Relaxed structures from a DFT study of the aqueous cleavage of the Al-O bond of Al(OH)2(H2O)-OSi(OH)3 (a cluster model of a silicate of Al) by HF with H3O⁺; 3 further explicit waters, its parts already together

They can include metastable forms and fragments. Learned potentials proposed many of the starting structures.

The reactants' complex (1 Al, 1 F, 17 H, 11 O and 1 Si atoms, charge +1, singlet), relaxed in B3LYP-D4 in a continuum of water:
31
pbc="F F F"
O -2.583 1.711 1.421
Si -1.753 0.636 2.352
O -2.476 -0.849 2.367
O -1.743 1.277 3.858
O -0.312 0.439 1.705
Al 0.816 0.12 0.461
O 2.52 0.343 0.814
O 0.534 1.249 -0.915
O 0.556 -1.561 -0.141
F 4.086 0.868 -0.934
O 1.329 -1.931 -2.576
O -1.832 2.176 -1.187
O 2.184 0.686 -2.87
O -1.649 -2.717 0.516
H -3.444 2.044 1.715
H -3.347 -0.951 2.779
H -1.43 0.735 4.598
H 2.941 -0.214 1.486
H 1.068 1.134 -1.759
H -0.307 -2.057 0.09
H 0.854 -1.783 -1.091
H 3.43 0.645 -0.17
H 2.066 -2.552 -2.677
H 1.696 -1.044 -2.806
H -0.406 1.616 -1.102
H -2.196 2.029 -0.281
H -2.392 1.648 -1.779
H 3.011 0.803 -2.351
H 2.293 1.197 -3.688
H -2.01 -2.124 1.218
H -1.505 -3.573 0.949

The products' complex (1 Al, 1 F, 17 H, 11 O and 1 Si atoms, charge +1, singlet), relaxed in B3LYP-D4 in a continuum of water:
31
pbc="F F F"
O 3.807 -0.009 0.164
Si 2.262 -0.51 0.004
O 2.252 -2.087 -0.397
O 1.532 -0.305 1.454
O 1.46 0.306 -1.18
Al -2.224 0.34 -0.902
O -0.935 -0.671 -1.688
O -1.881 0.311 0.882
O -2.008 1.938 -1.523
F -3.692 -0.446 -1.15
O -0.755 -1.844 1.823
O 0.475 2.753 -0.857
O 0.009 1.93 1.655
O -0.387 -2.966 -0.628
H 4.4 -0.05 -0.602
H 1.381 -2.523 -0.539
H 1.062 0.55 1.63
H -0.004 -0.29 -1.62
H -1.232 1.007 1.229
H -0.447 2.588 -1.196
H -0.642 -2.81 0.313
H -0.84 -1.633 -1.376
H -0.949 -2.197 2.705
H -1.575 -0.562 1.292
H 0.14 -1.432 1.871
H 1.228 1.271 -1.072
H 0.799 3.562 -1.28
H 0.238 2.452 0.845
H -0.058 2.552 2.395
H -2.686 2.61 -1.367
H -0.732 -3.835 -0.883

An intermediate (1 Al, 1 F, 17 H, 11 O and 1 Si atoms, charge +1, singlet), relaxed in B3LYP-D4 in a continuum of water:
31
pbc="F F F"
O 1.638 1.302 1.923
Si 0.416 0.197 1.79
O 0.86 -1.139 2.626
O -0.98 0.833 2.434
O 0.141 -0.046 0.252
Al -1.077 -0.016 -1.062
O -1.711 -1.791 -0.526
O -2.412 0.833 0.15
O 0.237 -0.772 -2.281
F -2.293 -0.028 -2.32
O -0.513 1.79 -1.614
O -0.424 -3.24 1.358
O 2.621 0.312 -2.108
O 1.851 2.469 -0.561
H 1.882 1.663 2.789
H 0.435 -1.97 2.309
H -1.182 0.732 3.376
H -1.216 -2.355 0.127
H -3.317 0.484 0.131
H -0.013 -0.773 -3.218
H 3.256 -0.235 -1.62
H -2.126 -2.374 -1.179
H -1.171 2.499 -1.555
H 0.331 2.134 -1.208
H -2.129 0.874 1.098
H 0.202 -3.891 0.998
H -1.053 -3.762 1.883
H 1.172 -0.397 -2.225
H 2.467 1.103 -1.539
H 2.237 3.356 -0.618
H 1.872 2.208 0.389

An intermediate (1 Al, 1 F, 17 H, 11 O and 1 Si atoms, charge +1, singlet), relaxed in B3LYP-D4 in a continuum of water:
31
pbc="F F F"
O 1.748 -1.49 2.463
Si 1.066 -0.19 1.76
O -0.421 -0.008 2.387
O 2.074 1.073 1.936
O 0.791 -0.451 0.13
Al -0.784 -0.062 -1.034
O -1.596 -1.753 -0.548
O -2.263 0.322 -2.301
O -1.681 0.746 0.311
F 0.03 -0.868 -2.379
O 0.047 1.62 -1.582
O -1.945 -2.33 1.998
O 2.591 -1.128 -1.608
O 1.266 3.103 0.295
H 2.713 -1.556 2.519
H -1.05 0.378 1.674
H 1.865 1.876 1.397
H -1.208 -2.539 -0.963
H -2.335 -0.235 -3.094
H -1.79 1.703 0.24
H 1.582 -0.737 -0.437
H -1.775 -1.987 0.416
H 0.497 2.191 -0.899
H 0.641 1.574 -2.348
H -3.157 0.395 -1.928
H -1.463 -1.565 2.382
H -2.86 -2.239 2.307
H 1.835 -1.204 -2.227
H 2.954 -2.024 -1.53
H 0.655 3.72 0.732
H 1.972 3.662 -0.071
